Relaxed crystal structures

BaZnS2 (Pnma), relaxed in HSEsol:
{"group": "Pnma", "cell": {"a": 7.038, "b": 3.998, "c": 13.729}, "sites": [["Ba", "4c", 0.2114, 0.25, 0.1287], ["Zn", "4c", 0.2622, 0.25, 0.8624], ["S", "4c", 0.0249, 0.25, 0.7398], ["S", "4c", 0.264, 0.25, 0.4504]]}
